Relaxed structures from a DFT study of interstitial O in a stack of amorphous HfO2 between W(110) electrodes

They can include metastable forms and reference structures, such as a clean host or a free molecule. Learned potentials proposed many of the starting structures, and made any amorphous part.

A periodic cell (Hf52O105W80), relaxed in r2SCAN:
237
Lattice="10.3903 0 0 -0.9665 10.9352 0 0.1414 0.2053 28.308" pbc="T T T"
W 7.423 5.961 0.035
W 7.155 8.668 0.043
W 4.577 9.457 0.029
W 5.294 1.221 0.063
W 2.665 1.898 0.081
W 0.018 2.656 0.118
W 7.725 3.219 0.103
W 1.918 10.123 0.08
W 6.478 2.243 2.237
W 6.207 4.985 2.207
W 3.578 5.663 2.183
W 0.903 6.35 2.16
W 8.658 7.026 2.217
W 5.966 7.705 2.198
W 3.311 8.371 2.204
W 0.648 9.081 2.174
W 8.396 9.765 2.2
W 5.738 10.443 2.236
W 4.063 0.197 2.27
W 1.399 0.881 2.262
W 9.129 1.539 2.27
W 3.83 2.937 2.26
W 1.15 3.611 2.258
W 8.878 4.295 2.269
W 7.415 5.998 4.444
W -0.563 8.052 4.441
W 7.173 8.732 4.442
W 7.912 0.533 4.476
W 5.248 1.209 4.499
W 2.586 1.9 4.496
W -0.061 2.571 4.498
W 7.662 3.267 4.494
W 5.013 3.94 4.482
W 2.347 4.641 4.461
W -0.301 5.311 4.481
W 4.763 6.669 4.453
W 2.092 7.372 4.453
W 4.517 9.408 4.455
W 1.843 10.101 4.475
W -0.789 10.778 4.492
W 3.992 0.198 6.72
W 3.784 2.914 6.74
W 1.155 3.585 6.74
W 8.873 4.272 6.689
W 3.535 5.657 6.718
W 0.883 6.359 6.688
W 8.591 7.011 6.654
W 5.942 7.672 6.662
W 3.258 8.388 6.698
W 0.639 9.076 6.742
W 8.359 9.763 6.71
W 5.716 10.428 6.664
W 1.361 0.875 6.779
W 9.093 1.555 6.766
W 6.468 2.219 6.776
W 6.218 4.932 6.763
W 9.657 7.917 8.832
W 7.109 8.743 8.842
W 4.552 9.428 8.803
W 5.223 1.15 8.876
W 2.318 4.719 8.852
W -0.36 5.298 8.862
W 7.388 5.883 8.872
W 4.667 6.746 8.866
W -0.783 10.79 8.946
W -0.019 2.667 9.004
W 4.871 3.888 8.957
W 2.086 7.383 9.02
W 1.832 10.112 9.014
W 7.869 0.456 9.061
W 7.76 3.199 9.139
W 2.6 1.83 9.166
O 5.714 5.498 10.184
O 4.373 2.184 10.488
O 8.212 8.395 10.597
O 1.782 8.754 10.701
O 1.104 2.328 10.864
O 8.009 0.418 11.121
O 7.564 2.995 11.111
O -0.724 10.827 11.255
Hf -0.249 8.779 11.372
Hf 3.76 9.107 11.531
Hf 9.383 1.875 11.579
Hf 0.476 5.192 11.645
Hf 6.042 1.68 11.749
Hf 6.892 9.375 11.966
O 5.504 7.888 12.124
O 2.372 5.329 12.23
Hf 5.441 5.792 12.179
O 5.062 10.494 12.243
Hf 1.902 0.891 12.255
O -0.06 6.977 12.364
O 2.539 10.568 12.475
O 5.428 3.69 12.605
O 9.694 3.738 12.592
O 7.271 5.654 12.581
O 3.012 7.991 13.124
O 8.762 8.781 13.076
O 7.531 1.875 13.322
O 0.032 1.393 13.425
O 2.391 2.479 13.429
Hf 7.643 3.932 13.624
O 0.487 10.215 13.676
O 5.041 1.473 13.762
O 7.028 10.268 13.798
Hf 2.417 6.186 14.047
O 0.463 5.318 14.088
O 4.514 5.634 14.095
Hf 4.168 3.206 14.345
Hf 9.535 7.111 14.343
Hf 2.274 9.467 14.27
Hf 8.969 10.482 14.435
Hf 0.605 3.317 14.473
Hf 6.562 0.518 14.679
O 1.113 7.709 14.782
O 8.212 5.681 14.89
O 9.003 3.289 15.116
O 6.175 3.693 15.126
O 4.173 9.989 15.135
O 2.47 4.361 15.152
O 9.009 8.774 15.625
O 3.382 7.191 15.905
O 6.031 8.022 15.944
O 8.559 0.18 15.967
Hf 5.338 6.113 15.972
O 3.446 2.092 16.078
O 0.752 0.719 16.192
O 1.819 9.588 16.303
O -0.321 6.459 16.461
O 6.365 1.342 16.583
O 0.467 3.634 16.604
Hf 9.012 4.786 16.633
O 4.452 4.44 16.802
Hf 4.184 8.868 16.866
Hf 1.285 7.58 16.978
Hf 7.513 9.074 16.98
O 6.926 5.254 17.072
Hf 2.612 0.657 17.187
Hf 6.123 3.271 17.2
Hf 9.585 1.341 17.298
Hf 2.48 4.013 17.296
O 8.291 2.973 17.695
O 1.994 5.893 17.905
O 5.749 9.686 17.869
O 3.369 10.618 17.875
O 5.014 6.783 18.03
O 1.95 2.337 18.28
O 7.79 7.636 18.3
O 8.292 10.463 18.317
O 0.307 8.221 18.544
O 2.897 8.237 18.483
Hf 6.069 0.544 18.582
O 4.977 2.254 18.597
O 8.783 5.267 18.893
Hf 6.653 6.038 19.057
O 1.156 11.021 19.188
O 3.386 4.39 19.289
O 9.887 1.643 19.352
O 6.512 4.013 19.374
Hf 3.376 6.455 19.54
Hf 9.356 7.316 19.599
O 7.515 1.24 19.773
Hf 2.637 9.786 19.804
Hf 8.591 3.368 19.879
Hf 1.433 1.869 20.207
O 0.242 3.724 20.281
O 4.261 10.862 20.305
Hf 4.709 3.36 20.373
Hf 8.097 10.841 20.369
O 5.169 6.071 20.533
O 9.072 9.022 20.69
O 7.527 6.908 20.83
O 3.329 1.959 20.951
O 3.903 8.314 20.983
O -0.329 6.207 21.1
O 2.345 6.118 21.187
O 6.488 9.671 21.331
O 0.511 0.377 21.42
O 1.511 9.279 21.424
O 6.026 2.345 21.731
Hf 5.74 7.726 21.75
O 8.043 4.13 21.758
Hf 1.048 4.834 21.784
Hf 6.382 0.406 22.098
O 8.533 1.144 22.111
O 1.323 2.738 22.308
O 4.222 3.98 22.329
Hf -0.292 9.343 22.405
Hf 8.565 5.965 22.551
O 3.364 10.989 22.681
Hf 2.949 9.055 22.952
Hf 3.371 2.086 23.094
Hf 10.218 1.419 23.16
Hf 6.098 3.882 23.219
O 6.592 6.117 23.156
O 9.265 7.733 23.259
O 0.014 5.282 23.426
O 4.787 8.296 23.424
O 9.058 10.443 23.793
O 1.077 8.753 23.865
O 1.956 0.911 24.135
O 5.654 10.877 24.13
O 5.079 2.24 24.176
O 7.478 3.11 24.569
O 2.714 3.472 24.682
O 2.124 6.425 24.662
O 10.098 2.575 24.774
Hf 0.23 6.968 24.794
O 5.312 4.849 24.883
O 8.636 5.86 24.998
O 3.086 9.562 24.953
O 6.96 8.431 25.124
Hf 5.007 9.208 25.438
Hf 6.461 1.514 25.499
Hf 3.451 5.244 25.526
Hf 6.615 6.378 25.511
Hf 1.192 10.148 25.625
Hf 1.491 2.313 25.843
Hf 8.927 3.952 25.802
Hf 8.289 9.891 25.775
O 4.716 7.126 25.915
O -0.379 8.736 25.897
O 8.214 0.662 26.121
O 0.478 0.331 26.218
O 0.437 4.165 26.649
O 2.945 0.887 26.652
O 4.612 10.976 26.664
O 7.073 4.676 26.855
O 0.608 6.879 26.976
W 4.825 7.022 28.091
W 8.15 0.766 28.209
W 5.193 4.168 28.244
W 2.243 7.549 28.247
W -0.448 8.307 28.154
W 2.679 4.756 28.289
W -0.159 5.499 28.291
W -0.637 11.07 28.293

A periodic cell (Hf52O105W80), relaxed in r2SCAN:
237
Lattice="10.3903 0 0 -0.9665 10.9352 0 0.1414 0.2053 28.308" pbc="T T T"
W 7.945 0.591 0.002
W 1.939 10.129 0.021
W 5.25 1.207 0.146
W 2.619 1.883 0.093
W -0.077 2.65 0.129
W 4.931 3.925 0.085
W 7.411 5.975 0.1
W 7.172 8.618 0.075
W 4.491 9.511 0.069
W 6.172 4.955 2.249
W 3.502 5.662 2.23
W 0.844 6.348 2.167
W 5.902 7.689 2.229
W 3.251 8.375 2.226
W 0.596 9.075 2.174
W 8.353 9.756 2.226
W 3.991 0.177 2.303
W 1.348 0.871 2.269
W 9.06 1.551 2.268
W 6.442 2.235 2.274
W 3.767 2.939 2.29
W 1.091 3.606 2.261
W 8.832 4.284 2.279
W 8.61 7.011 2.254
W 5.695 10.417 2.255
W 7.867 0.526 4.498
W 5.203 1.203 4.51
W 2.531 1.898 4.513
W -0.106 2.562 4.511
W 7.618 3.257 4.511
W 4.964 3.932 4.506
W 2.291 4.634 4.474
W -0.353 5.298 4.489
W 7.37 5.99 4.465
W 4.716 6.66 4.479
W 2.043 7.364 4.475
W -0.603 8.05 4.457
W 7.13 8.724 4.463
W 4.468 9.399 4.477
W 1.799 10.095 4.489
W -0.838 10.779 4.501
W 3.949 0.194 6.731
W 3.744 2.904 6.749
W 1.115 3.581 6.749
W 8.834 4.268 6.697
W 3.495 5.65 6.732
W 0.846 6.355 6.703
W 8.554 7.005 6.673
W 5.902 7.664 6.681
W 3.215 8.381 6.707
W 8.323 9.756 6.724
W 5.678 10.424 6.674
W 1.322 0.869 6.789
W 9.053 1.55 6.775
W 6.426 2.214 6.789
W 6.181 4.924 6.778
W 0.596 9.07 6.754
W 9.625 7.912 8.85
W 4.517 9.427 8.8
W 5.194 1.145 8.89
W 2.287 4.714 8.863
W -0.394 5.295 8.868
W 7.358 5.879 8.882
W 4.635 6.743 8.872
W 7.076 8.735 8.854
W -0.041 2.666 8.998
W 4.833 3.881 8.966
W 2.052 7.381 9.028
W 1.798 10.108 9.018
W -0.813 10.789 8.951
W 7.833 0.452 9.063
W 7.741 3.197 9.147
W 2.576 1.832 9.17
O 5.668 5.481 10.181
O 4.349 2.164 10.511
O 8.205 8.418 10.6
O 1.78 8.755 10.708
O 1.123 2.323 10.836
O 8.005 0.41 11.107
O 7.568 2.998 11.112
O -0.744 10.854 11.252
Hf -0.249 8.814 11.376
Hf 3.777 9.107 11.513
Hf 9.395 1.854 11.575
Hf 0.492 5.228 11.638
Hf 6.046 1.674 11.758
Hf 6.898 9.382 11.993
O 5.526 7.884 12.114
Hf 1.937 0.913 12.245
O 2.399 5.356 12.202
Hf 5.476 5.792 12.178
O 5.077 10.483 12.231
O -0.052 7.009 12.35
O 9.734 3.738 12.541
O 7.315 5.651 12.516
O 2.568 10.582 12.454
O 5.475 3.693 12.609
O 3.055 7.996 13.111
O 8.765 8.798 13.075
O 7.592 1.855 13.28
O 0.081 1.403 13.411
O 2.451 2.482 13.414
Hf 7.686 3.922 13.559
O 0.506 10.194 13.623
O 5.083 1.478 13.746
O 7.037 10.272 13.828
O 0.497 5.329 14.041
Hf 2.457 6.187 14.03
O 4.57 5.619 14.094
Hf 2.307 9.473 14.237
Hf 9.561 7.14 14.326
Hf 4.243 3.229 14.395
Hf 0.661 3.324 14.424
Hf 9 10.498 14.43
Hf 6.6 0.567 14.701
O 8.22 5.711 14.836
O 1.156 7.713 14.75
O 9.061 3.326 15.03
O 6.29 3.566 15.1
O 2.497 4.362 15.122
O 4.205 10.018 15.111
O 9.036 8.798 15.622
O 3.434 7.191 15.87
O 6.069 8.046 15.93
O 8.611 0.241 15.962
O 3.482 2.05 16.047
Hf 5.377 6.137 15.97
O 0.801 0.657 16.138
O 1.871 9.566 16.273
O -0.283 6.473 16.39
Hf 9.057 4.798 16.536
O 6.375 1.304 16.635
O 0.504 3.594 16.557
O 4.512 4.358 16.641
Hf 4.225 8.888 16.822
Hf 1.332 7.566 16.948
O 6.977 5.235 17.042
Hf 7.541 9.108 16.986
Hf 2.645 0.622 17.14
Hf 6.203 3.244 17.198
Hf 9.687 1.341 17.287
Hf 2.53 3.98 17.268
O 8.364 2.955 17.6
O 2.023 5.861 17.841
O 5.771 9.695 17.868
O 3.386 10.606 17.874
O 5.051 6.732 17.993
O 1.975 2.272 18.201
O 7.814 7.663 18.283
O 8.331 10.501 18.318
O 2.948 8.19 18.399
O 0.387 8.217 18.547
Hf 6.046 0.531 18.647
O 5.114 2.313 18.675
O 8.963 5.347 18.76
Hf 6.702 6.036 19.016
O 3.542 4.361 19.124
O 1.187 11.011 19.17
O 9.895 1.672 19.387
O 6.727 4.034 19.43
Hf 3.365 6.393 19.501
Hf 9.4 7.338 19.602
Hf 8.888 3.512 19.695
Hf 2.621 9.704 19.735
O 7.443 1.069 19.948
O 0.618 3.79 19.939
Hf 1.54 1.872 20.173
Hf 4.834 3.535 20.429
O 4.184 10.812 20.351
Hf 8.104 10.854 20.39
O 5.171 5.935 20.475
O 9.03 9.034 20.662
O 7.531 6.837 20.776
O 3.864 8.2 20.887
O 3.389 2.116 20.964
O 2.314 5.897 21.083
O -0.254 6.472 21.212
O 0.53 0.373 21.413
O 1.513 9.337 21.412
O 6.462 9.635 21.396
O 8.985 4.239 21.485
Hf 0.845 4.804 21.698
Hf 5.718 7.694 21.696
O 6.104 2.5 21.826
Hf 6.444 0.521 22.079
O 8.536 1.077 22.221
O 1.273 2.757 22.261
O 4.205 4.073 22.389
Hf -0.321 9.283 22.376
Hf 8.503 5.892 22.644
O 4.364 0.244 22.723
Hf 2.918 9.245 22.918
O 6.457 6.162 23.009
Hf 10.271 1.407 23.136
Hf 3.416 2.186 23.116
O 9.255 7.703 23.26
O 4.681 8.335 23.341
Hf 5.938 4.043 23.457
O 0.007 5.289 23.61
O 7.915 4.113 23.74
O 1.09 8.805 23.848
O 9.139 10.418 23.823
O 1.975 0.995 24.144
O 5.151 2.364 24.336
O 5.641 10.947 24.258
O 10.145 2.578 24.743
O 2.758 3.55 24.736
O 2.153 6.521 24.815
Hf 0.238 7.051 24.805
O 6.985 8.413 24.899
O 3.059 9.734 24.923
O 5.427 4.953 25.176
O 8.665 6.14 25.182
Hf 4.985 9.187 25.215
Hf 9.099 4.148 25.468
Hf 1.101 10.213 25.573
Hf 3.465 5.354 25.666
Hf 6.687 6.564 25.695
Hf 8.17 9.934 25.727
Hf 6.427 1.576 25.79
Hf 1.519 2.375 25.855
O -0.443 8.797 25.907
O 4.725 7.224 26.055
O 0.413 0.365 26.232
O 8.213 0.747 26.248
O 7.468 3.268 26.164
O 2.88 0.902 26.667
O 0.509 4.214 26.706
O 6.062 9.502 26.896
O 0.537 6.911 27.012
W -0.49 8.354 28.14
W 7.733 3.463 28.244
W 2.472 4.698 28.277
W -0.258 5.497 28.288
W 4.805 6.848 28.289
W 2.202 7.527 28.287
W -0.676 11.087 28.288

A periodic cell (Hf52O104W80), relaxed in r2SCAN:
236
Lattice="10.3903 0 0 -0.9665 10.9352 0 0.1414 0.2053 28.308" pbc="T T T"
W 4.832 3.977 0.036
W 7.355 5.859 0.002
W 5.126 1.188 0.085
W -0.139 2.584 0.093
W 4.487 9.413 0.066
W 1.864 10.065 0.083
W 2.522 1.827 0.167
W 0.782 6.299 2.136
W 8.985 1.488 2.209
W 6.353 2.179 2.21
W 1.017 3.568 2.241
W 8.755 4.224 2.239
W 6.096 4.918 2.195
W 3.438 5.629 2.197
W 8.539 6.959 2.192
W 5.863 7.644 2.173
W 3.192 8.314 2.212
W 0.527 9.026 2.156
W 8.28 9.698 2.16
W 5.619 10.387 2.217
W 3.93 0.135 2.306
W 1.263 0.818 2.259
W 3.697 2.894 2.278
W 2.227 4.597 4.447
W 7.306 5.95 4.427
W 4.656 6.624 4.442
W 1.977 7.329 4.449
W -0.674 8 4.421
W 7.065 8.684 4.417
W 4.409 9.355 4.45
W 7.803 0.485 4.451
W 5.141 1.166 4.484
W 2.462 1.86 4.496
W -0.177 2.518 4.48
W 7.552 3.219 4.477
W 4.908 3.899 4.474
W -0.419 5.259 4.456
W 1.728 10.055 4.476
W -0.909 10.73 4.473
W 8.49 6.967 6.639
W 5.619 10.386 6.648
W 3.889 0.156 6.715
W 8.987 1.51 6.749
W 3.682 2.867 6.729
W 1.05 3.545 6.727
W 8.771 4.229 6.674
W 6.119 4.887 6.75
W 3.433 5.614 6.705
W 0.78 6.314 6.68
W 5.844 7.628 6.654
W 3.153 8.339 6.686
W 0.533 9.031 6.731
W 8.258 9.719 6.697
W 1.257 0.83 6.768
W 6.367 2.175 6.764
W 2.233 4.684 8.842
W 9.569 7.879 8.825
W 7.022 8.704 8.835
W 4.467 9.388 8.78
W 5.143 1.109 8.878
W 9.943 5.263 8.86
W 7.297 5.847 8.855
W 4.584 6.7 8.851
W -0.866 10.763 8.931
W -0.096 2.631 8.983
W 4.786 3.847 8.95
W 1.996 7.347 9.01
W 1.743 10.074 8.998
W 7.785 0.423 9.055
W 7.681 3.165 9.123
W 2.523 1.8 9.156
O 5.624 5.46 10.181
O 4.309 2.14 10.497
O 8.159 8.381 10.587
O 1.739 8.729 10.701
O 1.066 2.304 10.849
O 7.972 0.408 11.11
O 7.533 2.982 11.101
Hf -0.282 8.751 11.347
O -0.761 10.802 11.278
Hf 3.734 9.096 11.51
Hf 9.351 1.866 11.575
Hf 0.494 5.183 11.642
Hf 6.015 1.672 11.739
Hf 6.865 9.365 11.959
O 5.487 7.87 12.1
Hf 1.879 0.88 12.249
O 2.394 5.334 12.239
Hf 5.431 5.775 12.181
O 5.039 10.473 12.221
O -0.051 6.963 12.364
O 2.525 10.566 12.455
O 5.395 3.674 12.592
O 9.695 3.74 12.592
O 7.262 5.63 12.581
O 3.023 7.999 13.129
O 8.761 8.763 13.075
O 7.537 1.879 13.31
O 0.025 1.395 13.423
O 2.388 2.469 13.432
Hf 7.671 3.931 13.632
O 0.505 10.232 13.707
O 5.053 1.457 13.757
O 7.022 10.266 13.785
O 0.496 5.31 14.099
O 4.533 5.646 14.104
Hf 2.442 6.191 14.053
Hf 4.179 3.191 14.329
Hf 9.57 7.117 14.348
Hf 2.302 9.484 14.27
Hf 8.972 10.472 14.402
Hf 0.628 3.311 14.484
Hf 6.588 0.532 14.685
O 1.146 7.724 14.79
O 8.257 5.68 14.885
O 9.03 3.28 15.137
O 6.187 3.698 15.12
O 4.21 10 15.138
O 2.504 4.357 15.167
O 9.049 8.783 15.617
O 8.617 0.185 15.946
O 3.418 7.205 15.923
O 6.074 8.042 15.94
Hf 5.369 6.137 15.976
O 3.543 2.092 16.07
O 0.824 0.777 16.211
O 1.887 9.604 16.32
O -0.27 6.471 16.466
O 6.443 1.358 16.589
O 0.501 3.638 16.628
Hf 9.055 4.805 16.647
O 4.494 4.476 16.841
Hf 4.227 8.89 16.877
Hf 1.332 7.603 16.986
Hf 7.56 9.093 16.973
O 6.969 5.275 17.066
Hf 2.686 0.68 17.191
Hf 6.164 3.295 17.192
Hf 9.632 1.383 17.27
Hf 2.526 4.062 17.306
O 8.33 3.003 17.711
O 2.039 5.923 17.939
O 5.803 9.691 17.879
O 3.457 10.653 17.892
O 5.069 6.818 18.027
O 2.077 2.379 18.289
O 7.861 7.658 18.284
O 8.327 10.499 18.309
O 0.349 8.264 18.528
O 2.956 8.274 18.521
Hf 6.179 0.566 18.589
O 5.06 2.265 18.605
O 8.845 5.294 18.893
Hf 6.713 6.076 19.054
O 1.25 11.057 19.192
O 9.999 1.674 19.311
O 3.451 4.425 19.34
O 6.568 4.055 19.386
Hf 3.448 6.493 19.562
Hf 9.419 7.347 19.599
O 7.615 1.29 19.788
Hf 2.758 9.852 19.827
Hf 8.654 3.388 19.891
Hf 1.54 1.918 20.199
O 0.302 3.744 20.305
O 4.386 10.919 20.329
Hf 4.79 3.356 20.371
Hf 8.228 10.884 20.351
O 5.249 6.168 20.529
O 9.218 9.073 20.702
O 7.613 6.997 20.808
O 3.432 1.955 20.982
O 3.989 8.393 21.04
O -0.26 6.247 21.103
O 2.412 6.188 21.207
O 6.629 9.755 21.34
O 0.632 0.435 21.406
O 1.663 9.447 21.496
O 6.14 2.413 21.741
O 8.115 4.218 21.745
Hf 1.12 4.888 21.782
Hf 5.84 7.797 21.757
Hf 6.57 0.497 22.126
O 8.68 1.26 22.072
O 1.456 2.813 22.315
O 4.322 4.03 22.332
Hf -0.156 9.403 22.416
Hf 8.623 6.037 22.556
O 4.574 0.165 22.756
Hf 3.107 9.188 23.005
Hf 10.366 1.498 23.126
Hf 3.503 2.139 23.124
O 6.619 6.193 23.057
Hf 6.194 4.01 23.197
O 9.397 7.786 23.255
O 0.106 5.323 23.443
O 4.949 8.461 23.457
O 9.142 10.513 23.75
O 1.227 8.779 23.913
O 2.088 0.947 24.118
O 5.222 2.32 24.206
O 6.03 11.013 24.266
O 7.664 3.152 24.428
O 2.857 3.495 24.732
O 2.218 6.423 24.739
O 10.226 2.573 24.785
Hf 0.336 6.986 24.787
O 5.502 4.9 24.94
O 8.611 5.841 24.886
O 3.25 9.745 24.996
O 7.067 8.47 25.2
Hf 6.638 1.722 25.491
Hf 5.142 9.275 25.523
Hf 3.597 5.292 25.594
Hf 6.711 6.471 25.613
Hf 9.047 3.992 25.727
Hf 8.398 9.973 25.695
Hf 1.284 10.138 25.67
Hf 1.611 2.328 25.859
O 4.762 7.19 25.915
O -0.376 8.751 25.874
O 0.562 0.355 26.146
O 3.02 0.884 26.701
O 0.521 4.168 26.707
O 5.05 11.107 26.821
O 5.812 2.892 27.019
O 0.517 6.827 26.956
W 8.018 0.545 28.147
W 4.789 6.895 28.125
W -0.507 8.288 28.1
W 7.701 3.334 28.185
W 2.456 4.668 28.247
W 2.182 7.514 28.241
W -0.758 11.055 28.229
W -0.295 5.446 28.274
W 7.251 8.793 28.27
